Relaxed surfaces of Sc10Sb3Ge3 (Amm2)

Miller indices refer to the conventional cell with roughly a = 5.9 Å, b = 14.1 Å, c = 8.2 Å. A slab's termination, or an adsorbate's site, needn't be the most stable one. Unless it was free, the lattice is the bulk crystal's, which may come from another functional.

A (011) slab (6 Ge, 6 Sb and 20 Sc atoms), relaxed in r2SCAN+rVV10 with the first 12 atoms held:
32
Lattice="5.8978 0 0 0 8.1745 0 0 0 27.3441" pbc="T T F"
Sc 0 3.14 11.134
Sc 2.949 5.029 11.084
Sc 2.949 2.148 12.741
Sc 0 6.124 12.733
Ge 0 0.922 12.825
Sb 2.949 7.304 12.828
Sc 0 3.023 14.517
Sc 2.949 5.121 14.576
Sc 1.456 0.031 15.218
Sc 4.442 0.031 15.218
Sb 2.949 2.512 15.584
Sb 0 5.682 15.551
Sc 2.949 1.262 7.648
Sc 0 6.943 7.661
Sb 0 1.573 8.088
Sb 2.949 6.637 8.123
Sc 1.474 4.1 8.281
Sc 4.423 4.1 8.281
Ge 2.949 2.506 10.105
Ge 0 5.693 10.117
Sc 1.456 0.045 10.411
Sc 4.441 0.045 10.411
Ge 0 1.595 17.221
Ge 2.949 6.607 17.169
Sc 1.473 4.115 17.585
Sc 4.425 4.115 17.585
Sc 2.949 0.967 18.107
Sc 0 7.183 18.122
Ge 0 5.116 19.746
Sc 2.949 5.922 19.811
Sc 0 2.363 19.855
Sb 2.949 3.014 20.042

A (231) slab (15 Ge, 15 Sb and 50 Sc atoms), relaxed in r2SCAN+rVV10 with the first 22 atoms held:
80
Lattice="10.08 0 0 0.0359 14.1331 0 0 0 25.8085" pbc="T T F"
Sc 4.118 5.388 11.137
Sc 4.213 8.77 11.074
Sb 9.097 7.081 11.184
Ge 2.585 0.01 12.233
Sc 7.645 12.402 12.241
Sc 7.534 1.761 12.302
Ge 2.028 4.317 12.643
Sb 2.058 9.802 12.631
Sc 4.16 2.402 12.897
Sc 9.215 4.749 12.935
Sc 1.699 6.984 12.885
Sc 9.239 9.469 12.926
Sc 4.172 11.816 12.905
Sc 6.649 6.991 12.95
Ge 6.351 4.297 13.16
Sb 6.354 9.834 13.168
Sc 0.881 1.7 13.466
Sc 0.822 12.45 13.528
Sb 5.764 0.01 13.576
Sc 4.312 5.331 14.633
Ge 9.368 7.072 14.624
Sc 4.238 8.824 14.693
Ge 9.257 0.029 7.692
Sc 4.273 1.834 7.744
Sb 8.537 9.785 7.664
Sc 4.427 12.448 7.834
Sc 0.511 2.477 7.941
Ge 8.488 4.306 7.95
Sc 5.716 4.696 8.046
Sc 5.693 9.481 8.131
Sb 2.837 9.897 8.076
Sc 0.505 11.819 8.053
Ge 2.895 4.234 8.319
Sc 8.422 6.963 8.273
Sc 3.107 6.973 8.453
Sb 2.261 0.038 8.632
Sc 7.489 1.724 8.713
Sc 7.522 12.458 8.871
Ge 5.822 7.071 9.589
Sc 0.834 5.298 9.833
Sc 0.756 8.889 9.828
Sb 5.35 2.769 10.284
Ge 5.374 11.373 10.276
Sc 2.429 2.362 10.497
Sc 7.475 9.427 10.486
Sc 2.482 11.829 10.467
Sc 5.013 14.069 10.548
Sc 9.964 14.069 10.532
Sc 7.4 4.808 10.553
Sb 9.63 2.787 10.758
Ge 9.682 11.362 10.767
Ge 8.833 11.377 15.042
Sb 8.851 2.745 15.055
Sc 3.337 14.069 15.242
Sc 5.954 2.384 15.334
Sc 0.928 4.833 15.257
Sc 0.892 9.37 15.311
Sc 8.525 14.055 15.331
Sc 5.935 11.792 15.372
Sb 3.017 2.779 15.507
Ge 3.036 11.369 15.514
Sc 7.594 5.332 15.884
Sc 7.679 8.818 15.9
Sb 2.591 7.073 16.325
Ge 6.038 0.019 17.022
Sc 0.955 12.412 16.963
Sc 0.94 1.751 17.125
Sc 5.419 6.956 17.387
Ge 5.5 4.233 17.469
Sc 9.831 6.953 17.514
Sc 2.699 9.638 17.734
Sb 5.581 9.872 17.718
Sc 7.826 11.818 17.714
Sc 7.781 2.502 17.833
Ge 9.949 4.29 17.846
Sc 2.657 4.556 17.834
Sc 4.1 12.511 17.926
Sc 4.2 1.748 17.986
Sb 9.904 9.783 18.117
Sb 9.219 0.029 18.444

A (010) slab (6 Ge, 6 Sb and 20 Sc atoms), relaxed in r2SCAN+rVV10:
32
Lattice="5.8978 0 0 0 8.1524 0 0 0 27.5188" pbc="T T F"
Sb 2.949 5.775 7.268
Ge 0 2.371 7.567
Sc 1.489 0.134 7.928
Sc 4.408 0.134 7.928
Sc 0 4.957 8.303
Sc 2.949 3.039 8.45
Ge 2.949 0.898 10.242
Sc 2.949 6.06 10.158
Sb 0 7.178 10.188
Sc 0 2.159 10.284
Sc 2.949 3.016 11.9
Sc 0 5.002 12.018
Sc 1.455 0.034 12.554
Sc 4.442 0.034 12.554
Ge 0 2.491 13.012
Sb 2.949 5.664 12.956
Ge 0 6.567 14.507
Sb 2.949 1.588 14.563
Sc 1.455 4.11 14.965
Sc 4.442 4.11 14.965
Sc 0 0.926 15.501
Sc 2.949 7.092 15.619
Sc 0 6.235 17.234
Sb 0 3.102 17.331
Ge 2.949 4.974 17.277
Sc 2.949 1.984 17.36
Sc 2.949 7.115 19.069
Sc 0 0.881 19.215
Sc 1.489 4.21 19.591
Sc 4.408 4.21 19.591
Ge 0 6.447 19.951
Sb 2.949 1.698 20.251

A (101) slab (15 Ge, 15 Sb and 50 Sc atoms), relaxed in r2SCAN+rVV10 with the first 22 atoms held:
80
Lattice="10.062 0 0 0 14.1715 0 0 0 25.7895" pbc="T T F"
Sc 5.878 5.424 11.1
Sc 5.878 8.748 11.1
Sb 0.748 7.086 11.172
Ge 4.318 0 12.228
Sc 9.308 1.788 12.258
Sc 9.308 12.383 12.258
Sb 3.734 4.321 12.651
Sb 3.734 9.85 12.651
Sc 5.868 2.354 12.95
Sc 0.816 4.732 12.92
Sc 3.388 7.086 12.902
Sc 0.816 9.439 12.92
Sc 5.868 11.818 12.95
Sc 8.334 7.086 12.963
Ge 8.043 4.319 13.174
Ge 8.043 9.852 13.174
Sc 2.575 1.662 13.49
Sc 2.575 12.51 13.49
Sb 7.507 0 13.561
Sc 6.006 5.297 14.648
Ge 1.016 7.086 14.618
Sc 6.006 8.874 14.648
Ge 0.923 0 7.7
Sb 0.106 4.328 7.668
Sb 0.106 9.844 7.668
Sc 5.982 1.827 7.771
Sc 5.982 12.344 7.771
Sc 2.254 2.394 8.061
Sc 7.28 4.748 8.087
Sc 7.28 9.423 8.087
Sc 2.254 11.777 8.061
Ge 4.568 4.247 8.345
Sc 0.024 7.086 8.301
Ge 4.568 9.924 8.345
Sc 4.757 7.086 8.485
Sb 3.997 0 8.646
Sc 9.228 1.676 8.789
Sc 9.228 12.496 8.789
Ge 7.533 7.086 9.613
Sc 2.499 5.233 9.847
Sc 2.499 8.938 9.847
Sb 7.057 2.791 10.305
Sb 7.057 11.381 10.305
Sc 1.551 0 10.537
Sc 6.666 0 10.539
Sc 4.111 2.311 10.495
Sc 9.159 4.771 10.529
Sc 9.159 9.401 10.529
Sc 4.111 11.86 10.495
Ge 1.276 2.769 10.767
Ge 1.276 11.403 10.767
Sb 0.465 2.775 15.049
Sb 0.465 11.396 15.049
Sc 5.021 0 15.248
Sc 2.637 4.827 15.305
Sc 2.637 9.344 15.305
Sc 0.114 0 15.359
Sc 7.613 2.388 15.353
Sc 7.613 11.783 15.353
Ge 4.74 2.768 15.521
Ge 4.74 11.403 15.521
Sc 9.345 5.37 15.907
Sc 9.345 8.801 15.907
Sb 4.332 7.086 16.325
Ge 7.749 0 17.035
Sc 2.683 1.764 17.003
Sc 2.683 12.407 17.003
Sc 7.122 7.086 17.387
Sc 1.466 7.086 17.538
Sb 7.236 4.251 17.74
Sb 7.236 9.92 17.74
Sc 9.554 2.417 17.839
Ge 1.533 4.344 17.842
Sc 4.278 4.497 17.785
Sc 4.278 9.674 17.785
Ge 1.533 9.827 17.842
Sc 9.554 11.754 17.839
Sc 5.789 1.652 17.93
Sc 5.789 12.52 17.93
Sb 0.919 0 18.432

A (211) slab (12 Ge, 12 Sb and 40 Sc atoms), relaxed in r2SCAN+rVV10 with the first 28 atoms held:
64
Lattice="8.1745 0 0 -0.0442 15.3143 0 0 0 25.1967" pbc="T T F"
Sc 0.969 1.554 10.59
Sc 3.146 9.258 10.571
Sc 8.144 4.868 10.785
Sc 4.035 12.539 10.819
Sc 6.16 0.079 11.206
Sb 0.871 7.648 11.242
Sc 6.027 7.728 11.209
Ge 3.143 15.308 11.241
Sc 4.05 2.701 11.689
Sc 8.115 10.373 11.723
Sc 3.054 6.035 11.916
Sc 1.042 13.747 11.893
Sb 5.663 5.104 12.304
Sb 6.558 12.792 12.291
Ge 1.594 3.693 12.893
Ge 2.457 11.333 12.9
Sc 7.255 2.736 13.292
Sc 5.034 10.347 13.311
Sc 8.144 6.017 13.54
Sc 4.035 13.66 13.507
Sc 1.962 1.207 13.93
Sc 2.051 8.871 13.927
Sb 4.98 1.127 13.964
Ge 7.253 8.786 13.963
Sc 4.05 3.851 14.444
Sc 8.115 11.494 14.411
Sc 5.151 7.225 14.614
Sc 7.119 14.827 14.637
Ge 2.623 8.94 7.628
Ge 1.456 1.365 7.666
Sc 8.118 3.653 8.013
Sc 4.055 11.179 8.01
Sc 7.226 0.543 8.166
Sc 5.061 8.089 8.184
Sb 4.912 14.069 8.249
Ge 7.26 6.444 8.491
Sc 1.947 6.651 8.676
Sc 4.022 1.52 8.848
Sc 0.004 9.159 8.754
Sc 1.972 14.368 8.781
Sc 5.211 4.912 9.376
Sc 7.038 12.527 9.389
Sb 2.507 3.992 9.51
Sb 1.535 11.628 9.503
Ge 6.517 2.522 10.03
Ge 5.721 10.171 10.017
Sb 2.437 6.282 15.192
Sb 1.616 13.929 15.224
Ge 6.597 4.776 15.59
Ge 5.616 12.448 15.587
Sc 3.08 11.488 15.741
Sc 1.012 3.801 15.761
Sc 7.993 7.228 16.325
Sc 6.081 9.885 16.376
Sc 4.2 14.864 16.422
Sc 6.061 2.275 16.47
Ge 3.211 2.363 16.705
Sb 0.827 10.052 16.941
Sc 1.078 0.778 17.062
Sc 3.08 8.351 17.07
Sc 7.864 12.821 17.147
Sc 4.275 5.07 17.153
Sb 5.588 7.537 17.922
Sb 6.66 15.272 17.954

A (142) slab (15 Ge, 15 Sb and 50 Sc atoms), relaxed in r2SCAN+rVV10 with the first 24 atoms held:
80
Lattice="10.08 0 0 -3.6048 13.8781 0 0 0 26.3954" pbc="T T F"
Sc 5.883 0.12 11.177
Sc 0.751 6.299 11.359
Sc 7.456 5.461 11.609
Sb 5.61 10.206 11.639
Ge 2.431 11.363 12.321
Sc 4.136 2.204 12.409
Sc 0.786 1.346 12.64
Sc 5.752 7.494 12.812
Sb 2.867 7.099 13.004
Ge -0.433 4.272 13.108
Sc -0.289 12.847 13.101
Sc 4.842 12.907 13.127
Sb -1.429 7.578 13.249
Sc 0.727 9.444 13.151
Sc 7.609 2.478 13.251
Ge 5.325 4.708 13.388
Sc 2.432 4.237 13.612
Sc -2.7 10.415 13.795
Sc 4.006 9.577 14.044
Sb 5.764 0.445 14.075
Ge 2.585 1.602 14.756
Sc 0.685 6.32 14.845
Sc 7.415 5.462 15.075
Sc 2.302 11.61 15.247
Sc 7.489 7.779 7.629
Ge -0.781 3.201 7.707
Sb 6.137 12.819 7.916
Sc 4.064 7.217 7.956
Sc -1.039 12.827 7.996
Sc 1.547 4.669 8.228
Sc 6.691 4.708 8.23
Sb 1.816 13.351 8.236
Ge 3.088 9.792 8.317
Sc 7.696 1.21 8.423
Ge -1.336 10.138 8.464
Sc 0.866 8.261 8.598
Sc 5.866 9.964 8.634
Sc 4.047 2.114 8.891
Sc 0.82 1.343 9.057
Sb -0.956 6.032 9.146
Sc 3.999 12.017 9.8
Ge 5.928 7.27 9.936
Sc 0.7 11.14 10.16
Sb 6.236 3.014 10.508
Sc 9.178 3.349 10.481
Ge 3.001 0.135 10.652
Sc 4.181 5.351 10.713
Sc -1.769 8.777 10.727
Sc 3.194 8.758 10.747
Sb 2.017 3.459 10.784
Sc -2.654 12.265 10.784
Ge 8.786 0.582 10.978
Sb -0.596 11.257 15.423
Sc -2.728 13.543 15.52
Sc -0.189 3.09 15.566
Sc 4.956 3.134 15.569
Ge 6.218 8.404 15.59
Sc 4.18 6.598 15.703
Sb 5.211 11.711 15.714
Ge 1.919 8.793 15.866
Sc -0.981 8.415 16.03
Sc 7.476 0.653 16.377
Sb 2.328 4.559 16.512
Sc 0.582 13.692 16.667
Ge -0.909 5.753 17.094
Sc 4.023 9.63 17.432
Sc 7.363 10.452 17.399
Sc 2.244 1.792 17.649
Sc 7.32 3.846 17.797
Ge 2.849 12.331 17.929
Sc 6.726 7.074 17.974
Sc 1.455 7.174 18.02
Sc 0.622 10.787 18.047
Ge -1.635 12.891 18.133
Sb 9.439 1.755 18.221
Sb 5.139 2.047 18.301
Sc 5.622 12.739 18.47
Sc 4.261 4.873 18.566
Sc 0.579 4.282 18.796
Sb -1.035 8.661 19.024

A (131) slab (12 Ge, 12 Sb and 40 Sc atoms), relaxed in r2SCAN+rVV10 with the first 23 atoms held:
64
Lattice="10.062 0 0 0.1543 10.0788 0 0 0 27.4697" pbc="T T F"
Ge 2.174 2.113 11.482
Sc 9.4 2.584 11.597
Sc 2.795 9.292 11.585
Sb 9.939 9.772 11.688
Sb 9.468 5.482 12.042
Ge 5.631 9.401 12.057
Sc 7.668 7.666 12.398
Sc 4.211 1.753 13.213
Sc 4.339 6.701 13.173
Sc 7.65 0.864 13.297
Sc 1.883 4.208 13.301
Sc 6.829 4.252 13.258
Sc 1.045 7.572 13.285
Sc 0.882 0.966 14.169
Ge 9.2 3.032 14.464
Sb 3.18 9.167 14.475
Ge 8.933 8.794 14.841
Sc 9.4 5.894 14.944
Sb 6.483 6.373 15.048
Sc 6.098 9.265 14.956
Sb 6.012 2.084 15.401
Ge 2.174 6.003 15.416
Sc 4.211 4.268 15.757
Sb 9.933 5.955 7.659
Sc 7.503 7.57 7.676
Ge 6.148 9.919 7.883
Sc 6.232 2.698 8.029
Sb 3.192 3.102 8.125
Sc 2.912 6.07 8.096
Ge 5.624 5.553 8.256
Sb 2.798 8.917 8.605
Ge 8.905 2.694 8.845
Sc 0.954 1.067 9.135
Sc 4.308 0.953 9.781
Sc 1.06 4.236 9.792
Sc 7.734 5.107 9.801
Sc 7.588 0.046 9.936
Sc 0.278 7.581 9.915
Sc 5.267 7.667 9.944
Sc 4.355 4.403 10.703
Sb 6.47 2.52 11.086
Ge 2.602 6.421 11.088
Sc 8.421 0.798 16.609
Sc 0.931 3.259 16.574
Sc 0.944 8.393 16.592
Sc 3.361 0.918 16.664
Sc 7.688 4.135 16.666
Sc 4.283 7.584 16.723
Sc 7.711 7.686 17.419
Ge 5.909 9.721 17.749
Sb 9.847 5.791 17.79
Ge 5.55 5.451 18.129
Sc 5.667 2.611 18.326
Sc 2.729 5.532 18.267
Sc 0.548 0.641 18.911
Ge 8.515 2.51 18.853
Sb 2.755 2.681 19.002
Sb 2.593 8.39 19.144
Sc 7.538 0.02 19.794
Sc 7.67 5.142 19.768
Sc 5.543 7.636 19.761
Sc 4.259 0.411 19.93
Sc 0.427 4.021 19.96
Sc 9.864 7.618 19.964

A (100) slab (6 Ge, 6 Sb and 20 Sc atoms), relaxed in r2SCAN+rVV10 with the first 16 atoms held:
32
Lattice="8.1524 0 0 4.0762 7.0857 0 0 0 25.2027" pbc="T T F"
Sc 4.122 2.354 10.362
Sc 8.199 4.732 10.362
Sc 2.028 0 11.855
Ge 4.956 0 11.855
Sc 7.107 1.662 11.855
Sb 1.601 2.764 11.855
Sb 5.677 4.321 11.855
Sc 11.183 5.424 11.855
Sc 4.122 2.354 13.348
Sc 8.199 4.732 13.348
Sb 3.153 0 14.804
Sc 6.209 0 14.804
Sc 9.083 1.788 14.804
Ge 6.569 2.767 14.804
Ge 2.493 4.319 14.804
Sc 5.007 5.297 14.804
Sc 4.107 2.614 7.455
Sc 8.184 4.471 7.455
Sb 3.206 0 8.474
Ge 6.557 2.742 8.829
Ge 10.633 4.344 8.829
Sc 9.168 1.865 9.067
Sc 5.092 5.22 9.067
Sc 6.129 0 9.183
Sc 4.095 2.401 16.375
Sc 8.171 4.685 16.375
Sc 7.051 1.73 17.492
Sc 11.127 5.356 17.492
Sc 2.217 0 17.621
Ge 5.024 0 17.574
Sb 9.709 2.723 17.899
Sb 5.633 4.363 17.899

A (102) slab (12 Ge, 12 Sb and 40 Sc atoms), relaxed in r2SCAN+rVV10 with the first 25 atoms held:
64
Lattice="10.08 0 0 -0.1182 10.0793 0 0 0 28.2638" pbc="T T F"
Sc 5.843 4.187 11.692
Ge 4.044 2.076 11.988
Ge 7.934 6.011 11.988
Ge 3.611 6.393 12.337
Sc 0.746 5.916 12.501
Sb 1.157 8.819 12.531
Sc 4.055 9.264 12.501
Sb 0.865 3.031 12.931
Sb 6.941 9.179 12.931
Sc 9.175 0.895 13.282
Sc 5.748 1.767 14.056
Sc 8.263 4.311 14.056
Sc 3.313 4.351 14.107
Sc 5.649 6.715 14.107
Sc 2.47 0.868 14.156
Sc 9.123 7.6 14.156
Sc 2.393 7.598 15.045
Ge 0.593 5.486 15.341
Ge 4.483 9.422 15.341
Ge 0.16 9.804 15.691
Sb 7.904 2.15 15.884
Sc 0.723 2.595 15.854
Sc 7.376 9.326 15.854
Sb 3.608 2.51 16.284
Sb 7.495 6.442 16.284
Sc 6.319 0.452 7.651
Sc 9.584 3.755 7.651
Ge 1.44 2.41 8.71
Ge 7.569 8.611 8.71
Sc 9.329 0.742 8.76
Ge 7.26 2.787 8.79
Sc 4.375 2.571 9.109
Sb 4.537 5.478 9.052
Sc 7.442 5.675 9.109
Sb 0.273 5.868 9.427
Sb 4.098 9.738 9.427
Sc 2.473 7.518 10.055
Sc 2.462 4.22 10.677
Sc 5.771 7.568 10.677
Sc 1.752 0.931 10.827
Sc 6.711 0.96 10.799
Sc 9.081 3.358 10.799
Sc 9.052 8.317 10.827
Sc 5.694 4.335 16.751
Sc 2.366 0.043 17.445
Sc 9.947 7.713 17.445
Sc 5.75 0.924 17.526
Sc 9.105 4.318 17.526
Sc 2.287 5.152 17.457
Sc 4.837 7.732 17.457
Sc 9.179 0.891 18.226
Ge 1.188 2.67 18.643
Ge 7.306 8.86 18.643
Ge 6.983 3.061 19.094
Sc 4.009 2.815 19.228
Sc 7.194 6.037 19.228
Sb 4.344 5.669 19.438
Sc 2.221 7.767 19.777
Sb -0.005 5.928 19.87
Sb 4.034 10.015 19.87
Sc 1.403 0.714 20.519
Sc 6.898 0.772 20.492
Sc 9.271 3.173 20.492
Sc 9.264 8.668 20.519

A (113) slab (15 Ge, 15 Sb and 50 Sc atoms), relaxed in r2SCAN+rVV10 with the first 24 atoms held:
80
Lattice="10.08 0 0 3.5689 13.9003 0 0 0 26.3725" pbc="T T F"
Sc 7.648 1.878 11.2
Sc 6.021 9.648 11.278
Ge 10.946 5.728 11.628
Sc 2.742 10.496 11.593
Sb 7.767 4.573 12.313
Sc 9.513 13.745 12.4
Sc 2.471 0.714 12.566
Sc 11.075 8.411 12.823
Sb 8.177 8.835 12.96
Sc 10.215 3.008 13.136
Sc 5.084 3.061 13.096
Ge 4.873 11.691 13.11
Sc 5.996 6.562 13.17
Sb 3.88 8.389 13.262
Sc 12.863 13.532 13.263
Ge 10.631 11.235 13.357
Sc 7.766 11.66 13.631
Sc 2.57 5.529 13.71
Sc 9.371 6.377 14.024
Ge 7.495 1.61 14.06
Sb 4.316 0.455 14.744
Sc 6.062 9.626 14.832
Sc 12.669 10.496 14.997
Sc 7.624 4.292 15.255
Sb 4.53 12.757 7.393
Sc 2.979 8.155 7.583
Sc 9.179 8.704 7.847
Sb 1.395 3.141 7.913
Sc 4.291 3.09 7.978
Sb 7.154 2.609 8.249
Ge 8.392 6.123 8.318
Sc 6.737 11.025 8.3
Sc 12.161 11.148 8.263
Sc 9.416 0.924 8.423
Ge 3.998 5.781 8.444
Sc 6.177 7.751 8.619
Sc 11.214 5.961 8.662
Sc 9.337 13.877 8.908
Sc 2.555 0.764 9.085
Ge 4.32 9.796 9.283
Sc 9.389 3.935 9.83
Sb 11.24 8.674 9.851
Sc 6 4.802 10.059
Sc 4.416 12.534 10.41
Sb 11.558 12.917 10.452
Ge 4.72 1.941 10.655
Sc 3.592 7.138 10.74
Sc 8.597 7.159 10.74
Sc 9.443 10.652 10.721
Sc 2.642 3.743 10.819
Sb 7.316 12.506 10.758
Ge 0.422 1.449 10.953
Sb 4.691 4.651 15.388
Sc 5.175 12.844 15.538
Sc 2.502 2.406 15.622
Ge 11.518 7.555 15.559
Sc 10.297 12.807 15.563
Sb 10.512 4.258 15.703
Sc 9.426 9.396 15.7
Ge 7.242 7.135 15.836
Sc 4.346 7.467 15.974
Sc 9.148 1.42 16.25
Ge 7.631 11.399 16.423
Sc 5.924 2.276 16.679
Sb 4.373 10.12 17.231
Sc 2.595 5.501 17.398
Sc 9.324 6.313 17.43
Sc 4.031 0.222 17.726
Sc 12.603 12.213 17.739
Ge 8.135 3.629 17.922
Sc 5.909 5.253 18.035
Sc 11.927 8.712 17.987
Sb 1.124 0.348 18.08
Sc 6.839 8.704 18.054
Ge 3.685 3.063 18.152
Sb 6.896 0.047 18.297
Sc 9.413 11.153 18.429
Sc 10.884 3.239 18.464
Ge 4.243 7.257 18.694
Sc 6.147 11.73 18.725

A (110) slab (12 Ge, 12 Sb and 40 Sc atoms), relaxed in r2SCAN+rVV10:
64
Lattice="8.1524 0 0 0 15.3497 0 0 0 25.1935" pbc="T T F"
Sb 1.45 14.113 7.231
Ge 2.619 6.37 7.65
Sc 4.003 4.002 7.938
Sc 5.009 7.21 8.108
Sc 0.153 11.741 8.082
Sb 7.276 8.95 8.214
Sc 7.049 14.905 8.191
Ge 4.928 1.201 8.517
Sc 2.141 1.031 8.697
Sc 0.141 6.212 8.818
Sc 2.1 8.727 8.797
Sc 3.964 13.711 8.786
Sc 5.089 10.485 9.398
Sc 7.05 2.584 9.486
Sb 1.543 3.666 9.482
Ge 2.516 11.332 9.599
Sb 5.74 5.132 9.981
Ge 6.5 12.834 9.956
Sc 0.932 13.697 10.53
Sc 3.054 6.087 10.631
Sc 0.008 10.417 10.719
Sc 4.087 2.787 10.801
Ge 0.908 7.676 11.223
Sc 6.159 7.653 11.243
Sb 3.166 15.331 11.246
Sc 6.154 15.329 11.293
Sc 4.176 12.623 11.641
Sc 0.025 4.929 11.661
Sc 3.045 9.228 11.886
Sc 0.969 1.656 11.968
Ge 6.559 2.534 12.325
Sb 5.692 10.208 12.361
Sb 1.615 11.683 12.833
Ge 2.483 4.008 12.868
Sc 5.046 4.886 13.225
Sc 7.121 12.663 13.308
Sc 4.102 1.613 13.533
Sc 0.1 9.268 13.552
Sc 2.078 6.562 13.901
Sb 7.242 6.561 13.948
Sc 2.082 14.238 13.951
Ge 4.984 14.215 13.971
Sc 0.011 3.755 14.392
Sc 4.084 11.474 14.475
Sc 7.13 0.455 14.563
Sc 5.008 8.195 14.663
Sb 1.664 1.409 15.212
Ge 2.424 9.057 15.238
Ge 6.593 10.56 15.595
Sb 5.619 2.876 15.711
Sc 2.974 3.958 15.708
Sc 1.013 11.406 15.795
Sc 4.217 0.33 16.376
Sc 8.04 8.181 16.407
Sc 6.177 13.164 16.396
Sc 6.217 5.511 16.497
Ge 0.852 5.341 16.677
Sc 2.973 6.987 17.003
Sb 3.2 12.942 16.98
Sc 4.229 10.15 17.112
Sc 0.932 14.681 17.086
Sc 8.079 2.539 17.256
Ge 6.695 0.172 17.544
Sb 5.526 7.779 17.963

A (151) slab (15 Ge, 15 Sb and 50 Sc atoms), relaxed in r2SCAN+rVV10 with the first 24 atoms held:
80
Lattice="10.062 0 0 3.6112 13.8894 0 0 0 26.4088" pbc="T T F"
Sc 2.641 5.486 11.193
Sc 11.098 13.209 11.281
Sc 4.194 0.137 11.6
Ge 5.898 9.336 11.646
Sb 2.709 8.19 12.325
Sc 0.891 3.405 12.427
Sc 7.513 4.288 12.56
Sc 6.098 11.997 12.804
Sb 13.242 12.438 13.02
Sb 6.328 1.397 13.14
Sc 5.185 6.649 13.239
Sc 10.131 6.702 13.208
Sc 10.97 10.223 13.199
Sc 4.184 3.294 13.297
Ge 8.933 11.989 13.289
Ge 2.02 0.947 13.405
Sc 9.246 1.376 13.631
Sc 7.641 9.099 13.718
Sc 4.348 9.917 14.038
Ge 2.441 5.226 14.083
Sb 9.314 4.08 14.763
Sc 11.107 13.185 14.865
Sc 4.056 0.178 14.998
Sc 2.641 7.887 15.241
Sb 5.948 2.499 7.406
Sc 7.983 11.81 7.636
Sc 4.231 12.508 7.841
Sb 6.469 6.746 7.929
Sc 9.417 6.71 7.917
Sb 3.33 9.688 8.086
Sc 3.485 0.901 8.244
Sc 8.238 0.881 8.439
Sc 4.265 4.58 8.449
Ge 2.069 6.174 8.498
Ge 9.046 9.431 8.483
Sc 11.158 11.449 8.633
Sc 6.257 9.554 8.755
Sc 10.841 3.503 8.86
Sc 7.588 4.313 9.062
Ge 9.377 13.463 9.28
Sc 4.344 7.496 9.825
Sb 6.178 12.295 9.884
Sc 11.041 8.394 10.039
Sc 5.905 2.267 10.389
Sb 2.959 2.611 10.503
Sc 0.732 0.433 10.738
Sb 9.767 5.542 10.66
Sc 3.56 10.789 10.75
Ge 8.756 2.242 10.808
Sc 7.614 7.396 10.82
Sc 8.663 10.784 10.848
Ge 5.472 5.078 10.988
Sb 9.759 8.293 15.442
Sc 1.682 2.534 15.571
Sc 7.499 6.125 15.576
Sb 6.491 11.194 15.623
Sc 6.64 2.605 15.676
Ge 5.486 7.876 15.72
Sc 4.336 13.087 15.742
Ge 12.305 10.735 15.87
Sc 9.424 11.115 15.965
Sc 4.102 4.983 16.268
Ge 9.046 1.147 16.458
Sc 10.965 5.831 16.658
Sb 9.426 13.792 17.232
Sc 7.647 9.109 17.43
Sc 4.334 9.875 17.408
Sc 3.894 1.98 17.814
Sc 9.088 3.864 17.818
Ge 1.788 3.621 18.035
Sc 10.828 8.894 18.094
Sc 11.859 12.33 18.051
Sb 6.126 3.956 18.198
Ge 8.757 6.693 18.153
Sb 3.077 7.21 18.181
Sc 6.942 12.445 18.182
Sc 5.977 6.832 18.378
Sc 0.863 1.035 18.453
Ge 9.262 10.93 18.736
Sc 7.592 1.473 18.782
